Relaxed structures from a DFT study of the coincidence interface of Cu(111) with N-terminated wurtzite AlN(000-1)

They can include metastable forms and reference structures, such as a clean host or a free molecule. Learned potentials proposed many of the starting structures, and made any amorphous part.

A slab (Al36Cu52N36), relaxed in r2SCAN with the first 18 atoms held:
124
Lattice="8.849 2.1896 0 -6.3207 6.5687 0 0 0 28.5712" pbc="T T F"
N -0.428 1.698 21.983
N 2.522 2.428 21.983
N 5.471 3.157 21.983
N -2.535 3.887 21.983
N 0.415 4.617 21.983
N 3.365 5.347 21.983
N -4.642 6.077 21.983
N -1.692 6.807 21.983
N 1.258 7.537 21.983
Al 0.836 2.914 22.573
Al 3.786 3.644 22.573
Al 6.736 4.374 22.573
Al -1.271 5.104 22.573
Al 1.679 5.834 22.573
Al 4.629 6.563 22.573
Al -3.378 7.293 22.573
Al -0.428 8.023 22.573
Al 2.522 8.753 22.573
Cu -0.009 4.856 6.347
Cu -1.274 7.054 6.347
Cu 1.263 7.05 6.347
Cu -0.002 0.481 6.373
Cu -1.271 2.665 6.38
Cu 1.255 2.667 6.373
Cu 3.782 2.674 6.38
Cu 6.316 2.672 6.371
Cu -2.536 4.861 6.371
Cu 2.522 4.859 6.371
Cu 5.05 4.86 6.395
Cu -3.801 7.055 6.373
Cu 3.791 7.052 6.38
Cu -0.004 1.933 8.427
Cu 2.514 1.943 8.427
Cu 5.052 1.943 8.401
Cu 7.595 1.941 8.397
Cu -3.8 4.138 8.429
Cu -1.274 4.131 8.401
Cu 1.249 4.116 8.397
Cu 3.78 4.126 8.429
Cu 6.321 4.128 8.429
Cu -5.057 6.326 8.427
Cu -2.543 6.335 8.397
Cu -0.006 6.32 8.362
Cu 2.523 6.318 8.401
Cu -1.288 5.63 10.415
Cu 1.232 5.556 10.415
Cu 0.036 7.775 10.415
Cu 1.258 1.211 10.545
Cu 3.785 1.257 10.484
Cu -2.539 3.421 10.483
Cu -0.046 3.377 10.484
Cu 2.486 3.391 10.507
Cu 5.07 3.395 10.483
Cu 7.605 3.375 10.507
Cu -3.79 5.626 10.507
Cu 3.771 5.576 10.483
Cu 2.562 7.758 10.484
Cu -0.119 4.874 12.433
Cu 1.302 6.946 12.433
Cu -1.203 7.141 12.433
Cu 6.356 2.57 12.516
Cu -2.469 4.947 12.516
Cu 2.414 4.874 12.516
Cu 5.05 4.86 12.495
Cu 0.041 0.345 12.568
Cu -1.386 2.578 12.554
Cu 1.116 2.698 12.568
Cu 3.763 2.817 12.554
Cu 3.924 6.997 12.554
Cu -3.705 7.159 12.568
N -1.269 5.099 14.406
N 1.682 5.837 14.406
N -0.432 8.024 14.406
N -2.105 2.191 14.464
N 8.838 2.195 14.534
N 0.848 2.913 14.534
N 3.787 3.633 14.464
N 4.619 6.568 14.464
N -3.385 7.284 14.534
Al 5.475 3.156 15.017
Al -2.536 3.891 15.017
Al 0.418 4.621 15.016
Al 3.362 5.344 15.017
Al -1.691 6.802 15.016
Al 1.253 7.538 15.016
Al -0.424 1.705 15.054
Al 2.526 2.42 15.054
Al -4.65 6.077 15.054
N -0.431 1.703 16.987
N 2.528 2.428 16.987
N 5.476 3.157 16.954
N -2.536 3.892 16.954
N 0.413 4.625 16.954
N 3.362 5.344 16.954
N -4.644 6.071 16.987
N -1.684 6.804 16.954
N 1.252 7.531 16.954
Al 0.838 2.92 17.531
Al 3.791 3.644 17.534
Al 6.733 4.378 17.534
Al -1.27 5.105 17.533
Al 1.678 5.834 17.533
Al 4.626 6.559 17.534
Al -3.374 7.289 17.531
Al -0.428 8.022 17.533
Al 2.516 8.752 17.531
N 0.837 2.918 19.468
N 3.789 3.646 19.467
N 6.733 4.376 19.467
N -1.271 5.103 19.465
N 1.679 5.834 19.465
N 4.629 6.56 19.467
N -3.375 7.291 19.468
N -0.428 8.024 19.465
N 2.519 8.752 19.468
Al -0.428 1.699 20.032
Al 2.523 2.427 20.032
Al 5.472 3.158 20.039
Al -2.535 3.888 20.039
Al 0.415 4.618 20.038
Al 3.365 5.346 20.039
Al -4.643 6.076 20.032
Al -1.692 6.806 20.038
Al 1.257 7.537 20.038

A slab (Al36Cu52N36), relaxed in r2SCAN with the first 18 atoms held:
124
Lattice="8.849 2.1896 0 -6.3207 6.5687 0 0 0 28.5712" pbc="T T F"
N -0.418 1.705 21.983
N 2.532 2.435 21.983
N 5.481 3.165 21.983
N -2.525 3.895 21.983
N 0.425 4.624 21.983
N 3.374 5.354 21.983
N -4.632 6.084 21.983
N -1.682 6.814 21.983
N 1.267 7.544 21.983
Al 0.003 0.002 22.573
Al 2.953 0.732 22.573
Al 5.903 1.462 22.573
Al -2.104 2.192 22.573
Al 0.846 2.921 22.573
Al 3.796 3.651 22.573
Al -4.211 4.381 22.573
Al -1.261 5.111 22.573
Al 1.689 5.841 22.573
Cu -2.527 4.381 6.341
Cu 0.004 4.379 6.341
Cu -1.26 6.573 6.341
Cu 0.003 0.002 6.373
Cu -1.263 2.183 6.359
Cu 1.263 2.191 6.372
Cu 3.794 2.193 6.379
Cu 6.326 2.188 6.372
Cu 2.533 4.382 6.379
Cu 5.059 4.379 6.379
Cu -3.795 6.577 6.359
Cu 1.276 6.573 6.359
Cu 3.797 6.574 6.372
Cu -0.002 1.451 8.419
Cu 2.525 1.461 8.416
Cu 5.07 1.457 8.403
Cu -1.267 3.642 8.368
Cu 1.258 3.645 8.403
Cu 6.328 3.645 8.416
Cu 3.796 3.651 8.428
Cu 0.014 5.841 8.368
Cu 2.535 5.847 8.416
Cu -5.059 5.851 8.419
Cu -2.53 5.85 8.368
Cu 5.059 5.852 8.403
Cu 1.279 8.031 8.419
Cu -1.261 5.111 10.367
Cu 1.253 0.749 10.529
Cu -2.551 2.929 10.454
Cu -0.045 2.89 10.46
Cu 2.512 2.908 10.48
Cu 5.081 2.911 10.48
Cu 7.581 2.9 10.529
Cu 1.274 5.084 10.454
Cu 3.794 5.134 10.48
Cu -3.793 5.169 10.46
Cu -2.505 7.319 10.454
Cu 0.055 7.274 10.46
Cu 2.554 7.305 10.529
Cu -0.078 4.366 12.413
Cu -2.498 4.459 12.413
Cu -1.207 6.508 12.413
Cu -1.434 2.163 12.539
Cu 3.807 2.231 12.509
Cu 2.56 4.351 12.509
Cu 5.02 4.371 12.509
Cu 1.378 6.435 12.539
Cu -3.727 6.735 12.539
Cu 0.003 0.002 12.578
Cu 6.303 2.031 12.557
Cu 1.138 2.29 12.557
Cu 3.945 6.633 12.557
N 3.796 3.651 14.401
N -1.261 5.111 14.379
N 5.904 1.472 14.482
N -2.091 2.195 14.477
N 0.854 2.915 14.482
N 1.679 5.849 14.477
N 4.629 6.566 14.482
N -3.371 7.288 14.477
N 0.003 0.002 14.556
Al -0.411 1.705 15.049
Al 2.538 2.429 15.021
Al 5.483 3.173 15.021
Al -2.522 3.898 15.014
Al 0.42 4.625 15.014
Al 3.366 5.352 15.021
Al -4.635 6.078 15.049
Al -1.68 6.81 15.014
Al 1.264 7.55 15.049
N -0.418 1.71 16.984
N 2.54 2.435 16.958
N 5.477 3.171 16.958
N -2.523 3.9 16.952
N 0.419 4.623 16.952
N 3.371 5.347 16.958
N -4.628 6.081 16.984
N -1.679 6.809 16.952
N 1.263 7.542 16.984
Al 0.003 0.002 17.534
Al 5.899 1.465 17.529
Al -2.105 2.197 17.53
Al 0.851 2.923 17.529
Al 3.796 3.651 17.539
Al -4.211 4.376 17.529
Al -1.261 5.111 17.535
Al 1.685 5.837 17.53
Al -3.363 7.299 17.53
N 0.003 0.002 19.471
N 2.956 0.733 19.466
N 5.899 1.463 19.465
N -2.106 2.193 19.466
N 0.849 2.923 19.465
N 3.796 3.651 19.469
N -4.21 4.377 19.465
N -1.261 5.111 19.466
N 1.688 5.838 19.466
Al -0.418 1.706 20.032
Al 2.532 2.434 20.037
Al 5.482 3.165 20.037
Al -2.526 3.894 20.038
Al 0.425 4.624 20.038
Al 3.373 5.354 20.037
Al -4.631 6.083 20.032
Al -1.682 6.815 20.038
Al 1.266 7.544 20.032

A slab (Al36Cu52N36), relaxed in r2SCAN with the first 18 atoms held:
124
Lattice="8.849 2.1896 0 -6.3207 6.5687 0 0 0 28.5712" pbc="T T F"
N -0.421 1.703 21.983
N 2.528 2.433 21.983
N 5.478 3.163 21.983
N -2.528 3.893 21.983
N 0.421 4.622 21.983
N 3.371 5.352 21.983
N -4.635 6.082 21.983
N -1.686 6.812 21.983
N 1.264 7.542 21.983
Al 0 0 22.573
Al 2.95 0.73 22.573
Al 5.899 1.46 22.573
Al -2.107 2.19 22.573
Al 0.843 2.919 22.573
Al 3.792 3.649 22.573
Al -4.214 4.379 22.573
Al -1.264 5.109 22.573
Al 1.686 5.839 22.573
Cu -2.541 3.859 6.332
Cu -1.281 1.665 6.357
Cu 1.249 1.67 6.386
Cu 3.78 1.668 6.385
Cu 6.308 1.663 6.372
Cu -0.008 3.859 6.36
Cu 2.516 3.86 6.386
Cu 5.04 3.854 6.358
Cu -1.272 6.049 6.356
Cu -3.808 6.054 6.358
Cu 1.256 6.052 6.372
Cu 3.776 6.054 6.354
Cu 2.509 8.242 6.372
Cu -0.025 0.934 8.419
Cu 2.519 0.937 8.424
Cu -1.281 3.122 8.374
Cu 1.246 3.128 8.425
Cu 3.78 3.134 8.424
Cu 6.302 3.114 8.399
Cu -5.08 5.332 8.397
Cu -2.533 5.32 8.372
Cu 0.002 5.323 8.4
Cu 2.514 5.333 8.417
Cu 5.038 5.325 8.371
Cu -1.266 7.502 8.418
Cu 1.25 7.509 8.434
Cu -3.807 4.632 10.402
Cu -1.238 4.569 10.409
Cu 6.269 4.564 10.406
Cu -0.053 2.369 10.471
Cu 2.516 2.402 10.483
Cu 5.029 2.383 10.497
Cu 7.536 2.389 10.526
Cu 1.27 4.59 10.496
Cu 3.769 4.641 10.467
Cu -5.077 6.799 10.492
Cu -2.493 6.761 10.468
Cu 0.013 6.757 10.528
Cu 2.521 6.818 10.524
Cu -2.544 3.856 12.322
Cu 3.743 1.596 12.535
Cu -1.468 1.707 12.53
Cu 1.213 1.731 12.53
Cu 0.031 3.783 12.494
Cu 2.586 3.873 12.53
Cu 4.948 3.864 12.489
Cu -1.209 5.869 12.53
Cu -3.756 6.113 12.482
Cu 3.898 6.2 12.523
Cu 6.215 1.588 12.57
Cu 1.376 6.027 12.57
Cu 2.485 8.371 12.568
N 0.836 2.916 14.416
N 3.795 3.653 14.416
N 4.625 6.557 14.447
N -3.366 7.293 14.417
N 5.905 1.465 14.535
N -2.094 2.183 14.453
N -1.268 5.12 14.458
N 1.675 5.837 14.533
N 2.532 8.747 14.53
Al -0.416 1.697 15.032
Al 2.528 2.431 14.997
Al 5.482 3.167 15.03
Al -2.529 3.89 15.005
Al 0.413 4.62 15.031
Al 3.366 5.347 15.031
Al -4.631 6.073 15.028
Al -1.685 6.817 15.033
Al 1.264 7.539 15.062
N 2.528 2.432 16.938
N -2.529 3.891 16.946
N -0.418 1.704 16.966
N 5.474 3.17 16.964
N 0.416 4.612 16.965
N 3.372 5.347 16.966
N -4.625 6.08 16.962
N -1.69 6.812 16.968
N 1.265 7.54 16.995
Al 2.95 0.732 17.533
Al 5.897 1.463 17.53
Al -2.105 2.192 17.529
Al 0.845 2.916 17.534
Al 3.79 3.647 17.533
Al -1.269 5.107 17.528
Al 1.683 5.832 17.53
Al -6.315 6.567 17.53
Al 4.638 6.564 17.529
N 0.003 0 19.466
N 2.949 0.732 19.465
N 5.897 1.461 19.466
N -2.106 2.19 19.463
N 0.846 2.918 19.465
N 3.79 3.647 19.465
N -4.213 4.377 19.463
N -1.266 5.108 19.463
N 1.685 5.835 19.466
Al -0.421 1.702 20.034
Al 2.528 2.432 20.041
Al 5.478 3.163 20.035
Al -2.528 3.892 20.036
Al 0.42 4.621 20.034
Al 3.37 5.351 20.034
Al -4.634 6.081 20.035
Al -1.686 6.812 20.034
Al 1.264 7.541 20.028

A slab (Al36Cu48N36), relaxed in r2SCAN with the first 18 atoms held:
120
Lattice="8.849 2.1896 0 -6.3207 6.5687 0 0 0 28.5712" pbc="T T F"
N -0.422 1.691 21.983
N 2.528 2.421 21.983
N 5.477 3.151 21.983
N -2.529 3.881 21.983
N 0.421 4.611 21.983
N 3.371 5.34 21.983
N -4.636 6.07 21.983
N -1.686 6.8 21.983
N 1.264 7.53 21.983
Al 0.842 2.908 22.573
Al 3.792 3.637 22.573
Al 6.742 4.367 22.573
Al -1.265 5.097 22.573
Al 1.685 5.827 22.573
Al 4.635 6.557 22.573
Al -3.372 7.287 22.573
Al -0.422 8.017 22.573
Al 2.528 8.746 22.573
Cu 0.842 0.479 6.518
Cu -0.43 2.666 6.516
Cu 2.103 2.662 6.488
Cu 4.637 2.657 6.516
Cu -4.21 4.855 6.495
Cu -1.689 4.857 6.495
Cu 0.842 4.858 6.488
Cu 3.374 4.852 6.488
Cu 5.895 4.852 6.518
Cu -2.951 7.039 6.495
Cu -0.418 7.041 6.518
Cu 2.112 7.049 6.516
Cu 7.163 2.664 6.552
Cu 3.358 1.909 8.534
Cu 0.822 1.954 8.537
Cu -2.95 4.126 8.546
Cu -0.438 4.148 8.534
Cu 2.106 4.124 8.512
Cu 4.628 4.097 8.537
Cu -4.212 6.313 8.546
Cu -1.688 6.312 8.546
Cu 0.869 6.321 8.537
Cu 3.399 6.315 8.534
Cu -1.707 1.943 8.585
Cu 5.902 1.912 8.585
Cu 2.124 8.517 8.585
Cu 2.009 1.226 10.593
Cu 4.577 1.184 10.645
Cu 3.315 3.338 10.564
Cu -1.675 3.454 10.645
Cu 0.822 3.47 10.564
Cu 4.665 5.489 10.593
Cu -2.95 5.584 10.626
Cu 2.183 5.563 10.564
Cu -0.355 5.657 10.593
Cu 3.417 7.734 10.645
Cu -0.454 1.265 10.654
Cu 5.862 3.336 10.654
Cu 0.911 7.771 10.654
Cu 5.899 1.701 12.631
Cu -1.888 2.051 12.631
Cu 0.813 2.262 12.61
Cu 4.366 3.935 12.61
Cu -4.126 4.592 12.594
Cu -1.504 5.061 12.594
Cu 1.14 6.176 12.61
Cu -3.221 7.098 12.594
Cu 2.308 8.62 12.631
N 0.852 2.871 14.461
N 3.818 3.664 14.461
N -1.274 5.087 14.506
N 1.649 5.837 14.461
N 4.63 6.57 14.506
N -3.358 7.284 14.506
N 5.894 1.46 14.552
N -2.094 2.175 14.552
N 2.519 8.736 14.552
Al 2.555 2.437 14.969
Al -2.539 3.876 15.036
Al 0.421 4.579 14.969
Al 3.343 5.356 14.969
Al -4.634 6.081 15.036
Al -1.677 6.793 15.036
Al -0.411 1.685 15.066
Al 5.477 3.163 15.066
Al 1.253 7.524 15.066
N 2.538 2.427 16.949
N 0.421 4.599 16.949
N 3.36 5.346 16.949
N -0.417 1.69 17.002
N 5.476 3.156 17.002
N -2.534 3.88 16.984
N -4.634 6.075 16.984
N -1.683 6.796 16.984
N 1.26 7.526 17.002
Al 0.856 2.908 17.517
Al 3.785 3.649 17.517
Al 6.744 4.371 17.536
Al -1.26 5.09 17.517
Al 1.678 5.815 17.517
Al 4.626 6.556 17.517
Al -3.368 7.294 17.517
Al -0.427 8.016 17.536
Al 2.53 8.742 17.536
N 0.847 2.908 19.47
N 3.789 3.641 19.47
N 6.743 4.368 19.481
N -1.262 5.095 19.471
N 1.683 5.823 19.47
N 4.632 6.556 19.471
N -3.371 7.29 19.471
N -0.424 8.017 19.481
N 2.528 8.745 19.481
Al -0.419 1.692 20.02
Al 2.53 2.422 20.022
Al 5.475 3.153 20.02
Al -2.53 3.882 20.019
Al 0.421 4.608 20.022
Al 3.368 5.342 20.022
Al -4.634 6.071 20.019
Al -1.687 6.798 20.019
Al 1.263 7.527 20.02

A slab (Al36Cu49N36), relaxed in r2SCAN with the first 18 atoms held:
121
Lattice="8.849 2.1896 0 -6.3207 6.5687 0 0 0 28.5712" pbc="T T F"
N -0.424 1.698 21.983
N 2.525 2.428 21.983
N 5.475 3.158 21.983
N -2.531 3.888 21.983
N 0.418 4.618 21.983
N 3.368 5.348 21.983
N -4.638 6.077 21.983
N -1.688 6.807 21.983
N 1.261 7.537 21.983
Al 0.84 2.915 22.573
Al 3.789 3.645 22.573
Al 6.739 4.375 22.573
Al -1.267 5.104 22.573
Al 1.683 5.834 22.573
Al 4.632 6.564 22.573
Al -3.374 7.294 22.573
Al -0.424 8.024 22.573
Al 2.525 8.754 22.573
Cu -1.267 1.688 6.447
Cu -2.531 3.888 6.422
Cu -1.258 6.082 6.447
Cu 3.781 6.083 6.447
Cu 1.267 1.696 6.513
Cu 3.789 1.704 6.513
Cu 6.316 1.694 6.453
Cu 0.005 3.882 6.453
Cu 2.521 3.884 6.513
Cu 5.045 3.884 6.453
Cu -3.794 6.087 6.453
Cu 1.266 6.078 6.453
Cu 2.522 8.271 6.453
Cu -0.01 0.949 8.528
Cu -1.269 3.134 8.457
Cu 6.302 3.148 8.479
Cu 0.014 5.339 8.479
Cu -5.06 5.367 8.479
Cu -2.509 5.358 8.457
Cu 2.512 5.364 8.528
Cu 5.034 5.362 8.457
Cu -1.247 7.54 8.528
Cu 1.261 7.537 8.497
Cu 2.55 0.965 8.558
Cu 1.245 3.139 8.558
Cu 3.781 3.181 8.558
Cu -1.237 4.564 10.473
Cu 6.256 4.619 10.473
Cu -3.764 4.671 10.473
Cu -0.074 2.358 10.621
Cu 2.525 2.428 10.64
Cu 7.505 2.415 10.579
Cu 5.013 2.46 10.61
Cu 1.253 4.567 10.61
Cu 3.764 4.715 10.621
Cu 0.047 6.747 10.579
Cu -5.012 6.826 10.61
Cu -2.435 6.781 10.621
Cu 2.553 6.881 10.579
Cu -2.531 3.888 12.43
Cu 2.706 0.9 12.602
Cu 6.075 1.524 12.59
Cu 1.112 3.036 12.602
Cu 3.758 3.348 12.602
Cu 7.104 3.829 12.586
Cu -0.977 5.693 12.586
Cu 1.534 5.955 12.59
Cu 3.978 6.52 12.586
Cu 2.495 8.565 12.59
N -2.089 2.194 14.448
N -1.285 5.118 14.448
N 4.63 6.542 14.448
N 2.93 0.728 14.516
N 0.851 2.928 14.516
N 3.796 3.629 14.516
N 1.677 5.839 14.526
N -0.418 8.026 14.526
N 2.524 8.747 14.526
Al -0.404 1.706 15.02
Al 5.487 3.17 15.014
Al -2.531 3.888 15.026
Al 0.403 4.622 15.014
Al 3.364 5.326 15.02
Al -4.634 6.062 15.014
Al -1.705 6.821 15.02
Al 2.525 2.428 15.055
Al 1.261 7.537 15.058
N -0.422 1.7 16.972
N 2.525 2.428 16.996
N 5.483 3.166 16.971
N -2.531 3.888 16.959
N 0.408 4.621 16.971
N 3.368 5.344 16.972
N -4.636 6.067 16.971
N -1.691 6.809 16.972
N 1.261 7.537 16.995
Al 5.894 1.459 17.525
Al -2.104 2.186 17.53
Al 0.837 2.92 17.527
Al 3.795 3.644 17.527
Al -1.271 5.109 17.53
Al 1.681 5.83 17.525
Al 4.63 6.559 17.53
Al -3.377 7.289 17.527
Al 2.53 8.754 17.525
N 0.838 2.917 19.474
N 3.792 3.645 19.474
N 6.741 4.377 19.472
N -1.27 5.105 19.472
N 1.683 5.832 19.473
N 4.633 6.562 19.472
N -3.375 7.292 19.474
N -0.426 8.025 19.473
N 2.527 8.755 19.473
Al -0.423 1.699 20.027
Al 2.525 2.428 20.022
Al 5.476 3.159 20.027
Al -2.531 3.888 20.031
Al 0.417 4.618 20.027
Al 3.368 5.346 20.027
Al -4.638 6.076 20.027
Al -1.69 6.809 20.027
Al 1.261 7.537 20.021

A slab (Al36Cu49N36), relaxed in r2SCAN with the first 18 atoms held:
121
Lattice="8.849 2.1896 0 -6.3207 6.5687 0 0 0 28.5712" pbc="T T F"
N 1.258 1.215 21.983
N 4.208 1.945 21.983
N 7.158 2.675 21.983
N -0.849 3.404 21.983
N 2.101 4.134 21.983
N 5.051 4.864 21.983
N -2.955 5.594 21.983
N -0.006 6.324 21.983
N 2.944 7.054 21.983
Al 2.944 0.728 22.573
Al 5.894 1.458 22.573
Al 8.843 2.188 22.573
Al 0.837 2.918 22.573
Al 3.787 3.648 22.573
Al 6.736 4.378 22.573
Al -1.27 5.107 22.573
Al 1.68 5.837 22.573
Al 4.629 6.567 22.573
Cu -0.007 4.858 6.426
Cu -1.275 7.057 6.426
Cu 1.264 7.056 6.426
Cu 0.003 0.49 6.461
Cu -1.267 2.671 6.469
Cu 1.258 2.665 6.461
Cu 3.782 2.674 6.469
Cu 6.319 2.678 6.463
Cu -2.539 4.866 6.463
Cu 2.523 4.859 6.463
Cu 5.051 4.864 6.487
Cu -3.806 7.059 6.461
Cu 3.788 7.058 6.469
Cu -0.006 6.324 8.431
Cu -0.001 1.947 8.526
Cu 2.522 1.94 8.526
Cu 5.062 1.948 8.483
Cu 7.607 1.945 8.487
Cu -3.812 4.144 8.522
Cu -1.279 4.142 8.483
Cu 1.244 4.11 8.487
Cu 3.785 4.118 8.522
Cu 6.33 4.141 8.522
Cu -5.067 6.326 8.526
Cu -2.548 6.348 8.487
Cu 2.52 6.312 8.483
Cu -1.29 5.645 10.48
Cu 1.224 5.551 10.48
Cu 0.048 7.775 10.48
Cu 1.258 1.215 10.62
Cu 3.849 1.29 10.604
Cu -0.102 3.421 10.604
Cu 2.467 3.394 10.602
Cu 5.116 3.414 10.584
Cu 7.616 3.362 10.602
Cu -2.575 3.456 10.584
Cu 3.763 5.532 10.584
Cu -3.78 5.647 10.602
Cu 2.556 7.692 10.604
Cu -0.006 6.324 12.446
Cu 0.035 0.288 12.592
Cu 5.512 1.998 12.587
Cu 1.067 2.738 12.592
Cu 3.804 3.837 12.59
Cu -4.064 4.268 12.59
Cu 6.564 4.297 12.59
Cu -1.547 4.507 12.587
Cu 2.338 5.898 12.587
Cu -3.648 7.188 12.592
N -1.251 5.094 14.448
N 1.682 5.861 14.448
N -0.449 8.017 14.448
N -0.012 0.014 14.511
N 0.854 2.915 14.511
N 3.787 3.655 14.525
N 6.73 4.375 14.525
N 4.635 6.563 14.525
N -3.387 7.284 14.511
Al 1.258 1.215 15.05
Al 4.187 1.937 15.02
Al 7.147 2.662 15.011
Al -0.831 3.39 15.02
Al 2.096 4.15 15.011
Al -2.939 5.591 15.011
Al -0.006 6.324 15.029
Al 2.948 7.076 15.02
Al 5.051 4.864 15.056
N 1.258 1.215 16.991
N 4.205 1.943 16.97
N 7.15 2.667 16.968
N -0.845 3.403 16.97
N 2.098 4.145 16.968
N 5.051 4.864 16.993
N -2.945 5.591 16.968
N -0.006 6.324 16.959
N 2.944 7.057 16.97
Al 5.888 1.458 17.529
Al 8.838 2.189 17.526
Al 0.841 2.922 17.526
Al 3.782 3.647 17.523
Al -4.217 4.382 17.523
Al 6.739 4.373 17.523
Al -1.267 5.102 17.529
Al 1.682 5.843 17.529
Al -3.375 7.292 17.526
N 8.841 2.188 19.472
N 0.838 2.92 19.472
N 3.785 3.647 19.47
N 6.738 4.376 19.47
N -1.267 5.107 19.47
N 1.679 5.84 19.47
N 4.63 6.57 19.47
N -3.375 7.295 19.472
N -0.429 8.025 19.47
Al 1.258 1.215 20.021
Al 4.206 1.944 20.026
Al 7.157 2.674 20.026
Al -0.847 3.403 20.026
Al 2.101 4.136 20.026
Al 5.051 4.864 20.02
Al -2.954 5.593 20.026
Al -0.006 6.324 20.03
Al 2.945 7.055 20.026

A slab (Al36Cu53N36), relaxed in r2SCAN with the first 18 atoms held:
125
Lattice="8.849 2.1896 0 -6.3207 6.5687 0 0 0 28.5712" pbc="T T F"
N -0.433 1.693 21.983
N 2.517 2.423 21.983
N 5.467 3.153 21.983
N -2.54 3.883 21.983
N 0.41 4.612 21.983
N 3.36 5.342 21.983
N -4.646 6.072 21.983
N -1.697 6.802 21.983
N 1.253 7.532 21.983
Al 0.831 2.909 22.573
Al 3.781 3.639 22.573
Al 6.731 4.369 22.573
Al -1.275 5.099 22.573
Al 1.674 5.829 22.573
Al 4.624 6.559 22.573
Al -3.382 7.288 22.573
Al -0.433 8.018 22.573
Al 2.517 8.748 22.573
Cu 2.536 1.928 6.058
Cu 5.077 1.932 6.135
Cu 7.565 1.936 6.138
Cu -0.014 1.957 6.058
Cu -3.83 4.123 6.076
Cu 1.258 4.134 6.138
Cu 3.797 4.105 6.076
Cu 6.32 4.15 6.076
Cu -1.288 4.156 6.135
Cu -5.084 6.302 6.058
Cu -2.535 6.307 6.138
Cu 2.497 6.29 6.135
Cu -0.011 6.315 6.269
Cu 1.253 1.206 8.042
Cu 3.822 1.209 8.119
Cu -2.605 3.447 8.133
Cu -0.034 3.43 8.119
Cu 2.555 3.377 8.115
Cu 5.122 3.427 8.133
Cu 7.571 3.438 8.115
Cu 3.769 5.503 8.133
Cu -3.839 5.562 8.115
Cu 2.499 7.739 8.119
Cu -1.302 5.586 8.305
Cu 1.266 5.563 8.305
Cu 0.002 7.798 8.305
Cu -0.029 0.464 10.048
Cu 1.251 2.688 10.048
Cu -3.784 7.036 10.048
Cu 3.971 2.71 10.098
Cu -1.408 2.809 10.098
Cu 3.724 6.859 10.098
Cu 6.401 2.731 10.405
Cu 2.528 4.744 10.405
Cu -0.017 4.839 10.382
Cu -2.642 4.902 10.405
Cu 5.045 4.856 10.42
Cu 1.271 7.048 10.382
Cu -1.287 7.059 10.382
Cu 2.7 2.019 11.846
Cu -0.174 2.053 11.846
Cu -5.088 6.116 11.846
Cu 7.799 2.024 12.438
Cu 1.217 3.887 12.438
Cu -0.011 6.315 12.398
Cu -2.728 6.466 12.438
Cu 5.26 1.903 12.469
Cu 3.846 4.002 12.492
Cu -3.944 4.132 12.492
Cu 6.384 4.244 12.492
Cu -1.354 4.329 12.469
Cu 2.381 6.146 12.469
Cu 1.253 1.206 13.377
N 5.862 1.453 14.421
N -1.265 5.075 14.421
N 1.69 5.85 14.421
N 8.825 2.212 14.521
N 0.866 2.904 14.521
N 3.791 3.654 14.479
N 6.713 4.37 14.479
N 4.632 6.542 14.479
N -3.404 7.261 14.521
Al 5.464 3.155 15.016
Al -2.54 3.879 15.016
Al 0.427 4.623 14.99
Al 3.363 5.344 15.016
Al -1.696 6.782 14.99
Al 1.235 7.541 14.99
Al -0.483 1.733 15.076
Al 2.577 2.446 15.076
Al -4.656 6.008 15.076
N 0.416 4.619 16.94
N -1.694 6.793 16.94
N 1.244 7.534 16.94
N -0.439 1.705 16.99
N 2.531 2.422 16.99
N 5.467 3.15 16.965
N -2.538 3.884 16.965
N 3.357 5.343 16.965
N -4.654 6.061 16.99
Al 0.838 2.92 17.527
Al 3.789 3.646 17.541
Al 6.721 4.372 17.541
Al -1.269 5.097 17.521
Al 1.673 5.836 17.521
Al 4.626 6.549 17.541
Al -3.376 7.278 17.527
Al -0.438 8.014 17.521
Al 2.505 8.748 17.527
N 0.833 2.913 19.464
N 3.783 3.641 19.472
N 6.728 4.37 19.472
N -1.273 5.098 19.46
N 1.673 5.831 19.46
N 4.625 6.556 19.472
N -3.38 7.285 19.464
N -0.434 8.016 19.46
N 2.513 8.748 19.464
Al -0.432 1.695 20.03
Al 2.518 2.421 20.03
Al 5.467 3.15 20.036
Al -2.538 3.884 20.036
Al 0.412 4.614 20.034
Al 3.358 5.343 20.036
Al -4.648 6.072 20.03
Al -1.696 6.8 20.034
Al 1.25 7.532 20.034
